Relaxed point defects in HfTa2O7 (Ima2)

Each is one defect in a periodic cell, named by the atoms that it adds and removes. Nearby atoms may have rearranged, and its site needn't be the most stable one. Unless it was free, the lattice is the bulk crystal's, which may come from another functional.

One interstitial He atom (HeHf8O56Ta16), relaxed in r2SCAN with the lattice free:
81
Lattice="-8.9035 2.4341 -2.8426 0.0001 9.7304 5.6797 -0.0002 19.4646 -0.0064" pbc="T T T"
O -8.074 3.879 -1.811
O -8.067 8.746 -1.815
O -8.072 13.601 -1.807
O -8.077 18.462 -1.81
O -3.104 3.604 -0.575
O -5.805 8.441 -0.593
O -3.133 8.447 -0.587
O -5.803 13.295 -0.601
O -3.134 13.293 -0.605
O -5.824 18.134 -0.592
O -3.11 18.139 -0.582
O -5.83 23.074 -0.576
O -1.823 1.069 -0.354
O -7.127 5.955 -0.367
O -1.816 5.96 -0.368
O -7.109 10.807 -0.357
O -1.827 10.81 -0.355
O -7.1 20.54 -0.364
O -7.113 15.656 -0.347
O -1.828 15.656 -0.35
Ta -6.228 7.317 0.792
Ta -2.708 7.322 0.798
Ta -6.239 12.196 0.799
Ta -2.705 12.196 0.798
Ta -6.231 17.04 0.812
Ta -2.702 17.038 0.816
Ta -6.232 21.929 0.798
Ta -2.698 21.925 0.793
O -4.467 21.178 0.942
O -0.863 3.433 1.034
O -4.468 6.557 0.953
O -0.863 8.297 1.032
O -4.471 11.458 1.009
O -8.091 13.145 1.02
O -0.853 13.146 1.02
O -4.466 16.29 0.982
O -8.069 18.032 1.033
O -0.855 18.026 1.035
O -8.076 22.898 1.03
O -8.074 27.756 1.022
O -5.854 13.538 2.203
O -3.087 13.539 2.2
O -5.8 18.334 2.249
O -5.811 28.046 2.235
O -3.123 8.577 2.252
O -3.129 18.332 2.254
O -5.806 23.19 2.256
O -3.132 23.191 2.25
O -1.821 6.219 2.477
O -7.086 11.105 2.497
O -1.853 11.104 2.497
O -7.12 15.985 2.493
O -1.812 15.984 2.495
O -7.111 20.828 2.474
O -1.827 20.829 2.477
O -7.11 25.686 2.473
Hf -0.011 7.29 2.707
Hf -0.026 12.162 2.714
Hf -0.004 17.044 2.723
Hf -0.021 21.897 2.712
He -4.47 12.369 3.514
Ta -6.243 14.607 3.641
Ta -2.693 14.606 3.638
Ta -6.227 19.453 3.636
Ta -2.705 19.453 3.641
Ta -6.234 24.314 3.642
Ta -2.709 24.314 3.636
Ta -6.249 29.144 3.638
Ta -2.682 9.68 3.652
O -4.468 15.333 3.807
O -4.467 20.211 3.808
O -4.47 25.069 3.804
O -0.857 8.718 3.883
O -4.465 10.318 3.862
O -0.862 13.612 3.866
O -0.866 18.477 3.872
O -0.868 23.335 3.866
Hf -0.018 24.321 5.543
Hf -0.008 9.728 5.565
Hf -0.023 14.608 5.555
Hf -0.018 19.466 5.556
